Relaxed surfaces of LiB6H6 (Fm-3)

Miller indices refer to the conventional cell with roughly a = 10.1 Å. A slab's termination, or an adsorbate's site, needn't be the most stable one. Unless it was free, the lattice is the bulk crystal's, which may come from another functional.

A (331) slab (60 B, 60 H and 10 Li atoms), relaxed in r2SCAN with the first 70 atoms held:
130
Lattice="7.0308 0 0 3.5154 15.3233 0 0 0 28.6058" pbc="T T F"
B 6.631 1.989 11.335
H 6.3 7.091 11.313
H 9.518 14.754 11.311
Li 7.031 9.678 11.452
H 4.544 4.604 11.591
B 5.153 7.167 11.633
H 7.759 12.265 11.592
B 4.134 5.714 11.75
H 1.757 0.601 11.784
B 2.896 8.803 12.294
H 5.274 13.916 12.259
B 1.878 7.35 12.411
H 6.302 2.252 12.451
H 2.487 9.913 12.453
Li 7.031 4.839 12.592
H 7.761 7.426 12.731
B 7.43 12.528 12.709
H 8.059 15.086 12.732
B 4.534 8.344 12.812
H 5.274 11.085 12.926
B 2.896 5.998 12.955
B 6.012 13.522 13.111
B 4.534 6.64 13.214
H 5.272 9.077 13.398
B 7.65 14.164 13.37
B 6.012 11.818 13.512
H 2.487 5.076 13.593
B 3.116 7.634 13.616
H 9.816 12.737 13.594
Li 0 0 13.733
H 0.729 2.587 13.873
H 8.059 10.25 13.872
B 8.669 12.812 13.914
B 7.65 11.36 14.031
H 5.272 6.246 14.065
H 5.274 4.238 14.54
B 6.412 14.448 14.575
H 2.487 0.235 14.734
H 2.787 7.897 14.733
B 5.393 12.995 14.692
Li 3.515 10.484 14.873
B 7.43 2.85 14.99
H 8.059 5.408 15.013
H 4.246 13.071 15.012
B 8.049 13.99 15.094
H 5.274 1.408 15.208
B 6.412 11.644 15.236
B 6.012 3.844 15.392
B 8.049 12.285 15.495
B 7.65 4.486 15.651
H 8.788 14.722 15.679
B 6.012 2.14 15.793
H 2.785 3.059 15.875
H 6.003 10.721 15.874
B 6.631 13.28 15.897
Li 3.515 5.645 16.014
H 1.028 0.572 16.153
B 1.638 3.134 16.195
H 4.244 8.232 16.154
B 0.619 1.682 16.312
H 8.788 11.892 16.347
H 8.789 9.884 16.822
B 6.412 4.77 16.856
B 5.393 3.318 16.973
H 6.003 5.88 17.015
H 6.302 13.543 17.014
Li 3.515 0.806 17.154
H 4.246 3.393 17.293
B 3.915 8.496 17.271
H 4.544 11.054 17.294
H 0.679 1.042 6.996
H 5.335 2.819 7.734
B 0.392 1.286 8.121
H 1.181 3.809 8.212
H 8.76 15.169 8.369
B 6.048 2.334 8.555
B 0.686 2.902 8.834
B 5.997 0.585 8.931
H 2.792 1.432 9.037
H 4.554 14.308 9.219
H 4.172 6.601 9.279
B 0.606 0.077 9.425
B 1.638 1.508 9.35
Li 2.707 4.178 9.704
H 8.784 8.358 9.994
B 5.428 1.766 10.121
B 6.475 3.203 10.05
H 6.101 4.314 10.266
B 3.899 6.884 10.407
H 4.613 9.418 10.426
Li 3.433 0.258 10.465
H 4.29 1.935 10.469
B 1.046 2.677 10.558
B 6.407 0.358 10.66
H 1.704 5.482 10.674
B 2.494 7.911 10.826
B 1.014 0.976 10.92
B 4.154 8.519 11.078
H 1.802 3.362 11.198
B 2.493 6.195 11.234
B 1.022 4.289 17.372
H 1.714 7.123 17.407
B 6.393 1.965 17.528
B 2.502 9.509 17.686
B 1.021 2.573 17.78
H 1.811 5.003 17.932
B 4.139 10.127 17.946
B 2.47 7.808 18.047
H 6.257 8.55 18.137
Li 7.113 10.227 18.14
H 5.933 1.067 18.18
B 6.647 3.6 18.199
H 4.445 6.17 18.34
B 5.118 8.718 18.485
H 1.763 2.126 18.612
B 4.071 7.281 18.555
Li 7.839 6.306 18.902
B 2.91 10.408 19.181
H 6.375 3.884 19.327
B 8.909 8.977 19.256
H 9.508 11.5 19.387
H 7.754 9.052 19.568
B 4.549 9.899 19.675
B 2.829 7.582 19.772
B 4.498 8.15 20.051
H 5.302 10.638 20.237
H 2.334 6.676 20.394
B 3.124 9.198 20.485
H 5.212 7.665 20.872
H 2.836 9.442 21.61

A (201) slab (60 B, 60 H and 10 Li atoms), relaxed in r2SCAN with the first 66 atoms held:
130
Lattice="9.943 0 0 -4.9715 11.1167 0 0 0 28.6984" pbc="T T F"
B 1.441 2.615 11.343
B 8.502 2.615 11.343
B 0.876 0.935 11.482
B 9.068 0.935 11.482
H 0 6.482 11.475
H 4.972 6.481 11.477
B 0 9.032 11.583
B 4.972 6.531 12.669
B -0.876 3.512 12.77
B 0.876 3.512 12.77
H 0 9.083 12.775
H 4.972 9.082 12.777
B 1.441 1.832 12.909
B 8.502 1.832 12.909
B 0 0.796 13.023
H -2.487 7.32 13.049
H 2.487 7.32 13.049
H -1.454 4.446 13.237
H 1.454 4.446 13.237
H 3.517 4.448 13.238
H 6.426 4.448 13.238
Li -2.486 10.005 13.238
Li 2.486 10.005 13.238
H 2.485 1.573 13.426
H 7.458 1.573 13.426
B 4.972 8.097 13.452
B 3.531 7.062 13.566
B 6.412 7.062 13.566
B 4.096 5.382 13.705
B 5.847 5.382 13.705
H 0 10.927 13.7
H 4.972 10.928 13.698
B 0 2.362 13.806
B 0 10.978 14.893
H 0 2.413 14.998
H 4.972 2.412 15.001
B 4.096 7.958 14.993
B 5.847 7.958 14.993
B 3.531 6.278 15.132
B 6.412 6.278 15.132
B 4.972 5.243 15.246
H 2.487 0.65 15.272
H 7.456 0.65 15.272
Li 2.486 3.335 15.461
Li 7.457 3.335 15.461
H -3.517 8.892 15.46
H -1.454 8.894 15.461
H 1.454 8.894 15.461
H 3.517 8.892 15.46
H -2.487 6.02 15.65
H 2.487 6.02 15.65
B 4.972 1.427 15.676
B 3.531 0.392 15.789
B 6.412 0.392 15.789
H 0 4.257 15.923
H 4.972 4.258 15.921
B -0.876 9.828 15.928
B 0.876 9.828 15.928
B 4.972 6.809 16.029
B 0 4.308 17.116
B 4.096 1.288 17.217
B 5.847 1.288 17.217
H 0 6.858 17.224
H 4.972 6.859 17.222
B -1.441 10.725 17.356
B 1.441 10.725 17.356
H 0 8.986 7.047
B 0 8.997 8.234
H 4.972 0.493 8.613
H -1.525 6.917 8.668
H 1.525 6.917 8.668
H -2.465 9.834 8.65
H 2.465 9.834 8.65
B 0 10.528 9.145
H 0 1.946 9.235
B -0.889 7.772 9.198
B 0.889 7.772 9.198
B -1.434 9.481 9.17
B 1.434 9.481 9.17
Li 2.55 0.549 9.74
Li 7.393 0.549 9.74
B 0 2.059 10.429
H 0 4.62 10.538
B -1.442 8.569 10.685
B 1.442 8.569 10.685
B -0.867 10.242 10.666
B 0.867 10.242 10.666
H 2.465 2.882 10.769
H 7.478 2.882 10.769
B 0 7.502 10.751
H -3.562 11.065 11.058
H 3.562 11.065 11.058
B 0 3.642 11.209
H -2.483 8.307 11.205
H 2.483 8.307 11.205
H 3.56 0.022 11.254
H 6.383 0.022 11.254
Li -2.315 5.687 12.09
Li 2.315 5.687 12.09
H 2.476 5.134 17.463
H 7.467 5.134 17.463
B 0 9.72 17.464
H 1.462 2.262 17.604
H 8.481 2.262 17.604
H 3.508 2.223 17.652
H 6.435 2.223 17.652
B 0 5.856 17.899
H -2.461 10.429 17.902
H 2.461 10.429 17.902
B -1.45 4.836 18.001
B 1.45 4.836 18.001
B -0.88 3.166 18.12
B 0.88 3.166 18.12
Li -1.604 7.557 18.151
Li 1.604 7.557 18.151
H 0 8.74 18.172
B 4.972 0.167 18.264
H 4.972 0.256 19.445
B -0.888 5.718 19.432
B 0.888 5.718 19.432
B -1.447 4.034 19.575
B 1.447 4.034 19.575
B 0 2.998 19.66
H -1.511 6.657 19.878
H 1.511 6.657 19.878
H 2.471 3.77 20.114
H 7.472 3.77 20.114
H 0 1.981 20.271
B 0 4.582 20.473
H 0 4.705 21.652

A (210) slab (60 B, 60 H and 10 Li atoms), relaxed in r2SCAN with the first 66 atoms held:
130
Lattice="9.943 0 0 4.9715 11.1167 0 0 0 27.7767" pbc="T T F"
B 3.531 0.783 11.273
B 6.412 0.783 11.273
H 4.972 8.242 11.477
H 9.943 8.244 11.476
B 9.943 9.437 11.526
H 3.517 5.559 11.666
H 6.426 5.559 11.666
H 8.489 5.558 11.664
H 11.397 5.558 11.664
B 4.972 1.68 11.804
H 4.972 2.873 11.854
H 9.943 2.875 11.853
B 8.502 10.334 12.057
B 11.384 10.334 12.057
H 7.458 9.816 12.315
H 12.428 9.816 12.315
B 4.972 7.567 12.461
B 4.096 6.026 12.6
B 5.847 6.026 12.6
Li 2.486 3.335 12.777
Li 7.457 3.335 12.777
B 4.096 0.644 12.953
B 5.847 0.644 12.953
B 9.943 10.22 13.092
H 7.456 7.971 13.238
H 12.43 7.971 13.238
B 3.531 7.453 13.497
B 6.412 7.453 13.497
H 4.972 3.797 13.699
H 9.943 3.795 13.7
B 4.972 4.99 13.749
H 1.454 1.112 13.889
H 3.517 1.111 13.887
H 6.426 1.111 13.887
H 8.489 1.112 13.889
B 4.972 8.35 14.027
H 4.972 9.543 14.078
H 9.943 9.545 14.077
B 3.531 5.887 14.28
B 6.412 5.887 14.28
H 2.487 5.369 14.539
H 7.456 5.369 14.539
B 9.943 3.12 14.684
B 0.876 1.579 14.823
B 9.068 1.579 14.823
Li 7.457 10.005 15
Li 12.429 10.005 15
B 4.096 7.314 15.177
B 5.847 7.314 15.177
B 4.972 5.773 15.316
H 2.485 3.524 15.461
H 7.458 3.524 15.461
B 1.441 3.006 15.72
B 8.502 3.006 15.72
H 4.972 10.467 15.922
H 9.943 10.465 15.923
B 9.943 0.543 15.973
H 3.517 7.781 16.111
H 6.426 7.781 16.111
H 8.489 7.782 16.113
H 11.397 7.782 16.113
B 9.943 3.903 16.251
H 4.972 5.098 16.3
H 9.943 5.096 16.301
B 1.441 1.44 16.503
B 8.502 1.44 16.503
H 9.943 5.922 6.938
H 1.532 3.281 7.271
H 8.411 3.281 7.271
B 9.943 5.315 7.959
B 9.052 3.781 8.149
B 10.834 3.781 8.149
H 7.475 5.786 8.739
H 12.412 5.786 8.739
B 8.504 5.25 9.01
B 11.382 5.25 9.01
H 4.972 1.536 9.189
Li 2.481 1.64 9.27
Li 7.462 1.64 9.27
H 9.943 1.561 9.256
B 9.943 2.771 9.315
H 8.421 10.021 9.445
H 11.465 10.021 9.445
B 9.943 6.142 9.528
H 9.943 7.328 9.583
B 8.516 3.701 9.842
B 11.371 3.701 9.842
B 4.972 0.889 10.215
H 2.488 3.237 10.166
H 7.455 3.237 10.166
B 9.054 10.464 10.36
B 10.832 10.464 10.36
B 9.072 5.127 10.704
B 10.814 5.127 10.704
B 9.943 3.575 10.887
H 2.464 1.298 11.075
H 7.479 1.298 11.075
Li 7.65 7.256 11.49
Li 12.236 7.256 11.49
H 2.48 0.914 16.744
H 7.463 0.914 16.744
B 9.943 9.775 16.925
B 9.07 8.233 17.048
B 10.816 8.233 17.048
B 9.055 2.883 17.399
B 10.831 2.883 17.399
B 9.943 1.342 17.562
Li 8.149 5.928 17.581
Li 11.737 5.928 17.581
H 7.458 10.141 17.67
H 12.428 10.141 17.67
B 8.496 9.631 17.956
B 11.39 9.631 17.956
H 9.943 5.994 18.141
B 9.943 7.199 18.196
H 1.525 3.367 18.291
H 8.418 3.367 18.291
B 9.943 10.524 18.523
H 4.972 0.591 18.626
H 9.943 0.707 18.563
B 8.505 8.041 18.727
B 11.381 8.041 18.727
H 7.491 7.421 18.947
H 12.395 7.421 18.947
B 9.049 9.468 19.648
B 10.837 9.468 19.648
B 9.943 7.938 19.789
H 8.413 9.901 20.549
H 11.473 9.901 20.549
H 9.943 7.251 20.757

A (310) slab (84 B, 84 H and 14 Li atoms), relaxed in r2SCAN with the first 92 atoms held:
182
Lattice="9.943 0 0 0 15.7213 0 0 0 28.2069" pbc="T T F"
B 4.972 0.071 11.334
H 2.487 12.77 11.419
H 7.456 12.77 11.419
H 0 1.247 11.552
H 4.972 1.245 11.553
H 1.454 3.93 11.744
H 3.517 3.931 11.746
H 6.426 3.931 11.746
H 8.489 3.93 11.744
H 0 6.616 11.938
H 4.972 6.614 11.938
H 2.485 10.812 12.072
H 7.458 10.812 12.072
B 0 7.789 12.156
B 4.972 13.059 12.245
B 1.441 10.263 12.254
B 8.502 10.263 12.254
B 4.096 14.605 12.326
B 5.847 14.605 12.326
Li 2.486 1.572 12.531
Li 7.457 1.572 12.531
B 4.096 4.261 12.737
B 5.847 4.261 12.737
B 4.972 5.806 12.817
B 1.441 8.602 12.808
B 8.502 8.602 12.808
B 0 11.076 12.906
H 2.485 8.053 12.991
H 7.458 8.053 12.991
H 0 12.25 13.125
H 4.972 12.252 13.124
H 1.454 14.936 13.319
H 3.517 14.935 13.316
H 6.426 14.935 13.316
H 8.489 14.936 13.319
H 0 1.897 13.51
H 4.972 1.9 13.51
H 2.487 6.096 13.644
H 7.456 6.096 13.644
B 4.972 3.073 13.728
B 3.531 5.547 13.827
B 6.412 5.547 13.827
B 0 8.343 13.817
B 0.876 9.888 13.898
B 9.068 9.888 13.898
Li 2.486 12.577 14.103
Li 7.457 12.577 14.103
B 0.876 15.266 14.309
B 9.068 15.266 14.309
B 0 1.09 14.389
B 3.531 3.886 14.38
B 6.412 3.886 14.38
B 4.972 6.36 14.479
H 2.487 3.337 14.563
H 7.456 3.337 14.563
H 0 7.536 14.696
H 4.972 7.533 14.697
H 1.454 10.218 14.888
H 3.517 10.219 14.891
H 6.426 10.219 14.891
H 8.489 10.218 14.888
H 0 12.904 15.082
H 4.972 12.902 15.083
H 2.485 1.379 15.216
H 7.458 1.379 15.216
B 0 14.078 15.301
B 1.441 0.831 15.399
B 8.502 0.831 15.399
B 4.972 3.627 15.39
B 4.096 5.172 15.47
B 5.847 5.172 15.47
Li 2.486 7.861 15.676
Li 7.457 7.861 15.676
B 4.096 10.549 15.881
B 5.847 10.549 15.881
B 4.972 12.095 15.962
B 1.441 14.891 15.952
B 8.502 14.891 15.952
B 0 1.644 16.051
H 2.485 14.342 16.135
H 7.458 14.342 16.135
H 0 2.817 16.269
H 4.972 2.819 16.269
H 1.454 5.503 16.463
H 3.517 5.502 16.461
H 6.426 5.502 16.461
H 8.489 5.503 16.463
H 0 8.186 16.655
H 4.972 8.188 16.654
H 2.487 12.384 16.788
H 7.456 12.384 16.788
B 4.972 9.361 16.873
H 1.526 2.486 7.051
H 8.417 2.486 7.051
H 0 5.129 7.243
B 0.891 2.776 8.011
B 9.052 2.776 8.011
B 0 4.317 8.11
H 3.435 13.315 8.643
H 6.508 13.315 8.643
H 4.972 0.264 8.732
H 0 0.401 8.673
B 0 1.555 8.96
H 2.46 4.667 9.01
H 7.483 4.667 9.01
B 1.431 4.041 9.136
B 8.512 4.041 9.136
B 4.083 13.677 9.582
B 5.86 13.677 9.582
B 4.972 15.226 9.641
B 1.443 2.35 9.655
B 8.5 2.35 9.655
B 0 4.824 9.8
H 2.484 1.807 9.859
H 7.459 1.807 9.859
H 0 5.982 10.088
H 1.524 8.661 10.189
H 8.419 8.661 10.189
H 0 11.303 10.309
H 4.972 11.304 10.333
Li 2.574 11.408 10.26
Li 7.369 11.408 10.26
H 2.491 15.518 10.498
H 7.452 15.518 10.498
B 4.972 12.495 10.576
B 0 2.054 10.656
B 3.535 14.98 10.672
B 6.408 14.98 10.672
B 0.865 3.598 10.757
B 9.078 3.598 10.757
Li 2.23 5.388 10.902
Li 7.713 5.388 10.902
B 0.888 8.97 11.155
B 9.055 8.97 11.155
B 0 10.515 11.226
B 3.543 13.323 11.238
B 6.4 13.323 11.238
B 3.543 11.831 16.969
B 6.4 11.831 16.969
B 0 14.639 16.981
B 0.888 0.463 17.052
B 9.055 0.463 17.052
Li 2.23 4.045 17.305
Li 7.713 4.045 17.305
B 0.865 5.835 17.45
B 9.078 5.835 17.45
B 3.535 10.174 17.535
B 6.408 10.174 17.535
B 0 7.379 17.551
B 4.972 12.659 17.631
H 2.491 9.636 17.709
H 7.452 9.636 17.709
Li 2.574 13.746 17.946
Li 7.369 13.746 17.946
H 0 13.851 17.898
H 4.972 13.85 17.874
H 1.524 0.771 18.018
H 8.419 0.771 18.018
H 0 3.451 18.119
H 2.484 7.626 18.348
H 7.459 7.626 18.348
B 0 4.609 18.407
B 1.443 7.083 18.552
B 8.5 7.083 18.552
B 4.972 9.928 18.566
B 4.083 11.478 18.625
B 5.86 11.478 18.625
B 1.431 5.391 19.071
B 8.512 5.391 19.071
H 2.46 4.765 19.197
H 7.483 4.765 19.197
B 0 7.877 19.247
H 0 9.032 19.534
H 4.972 9.169 19.475
H 3.435 11.839 19.564
H 6.508 11.839 19.564
B 0 5.116 20.097
B 0.891 6.656 20.196
B 9.052 6.656 20.196
H 0 4.304 20.964
H 1.526 6.947 21.156
H 8.417 6.947 21.156
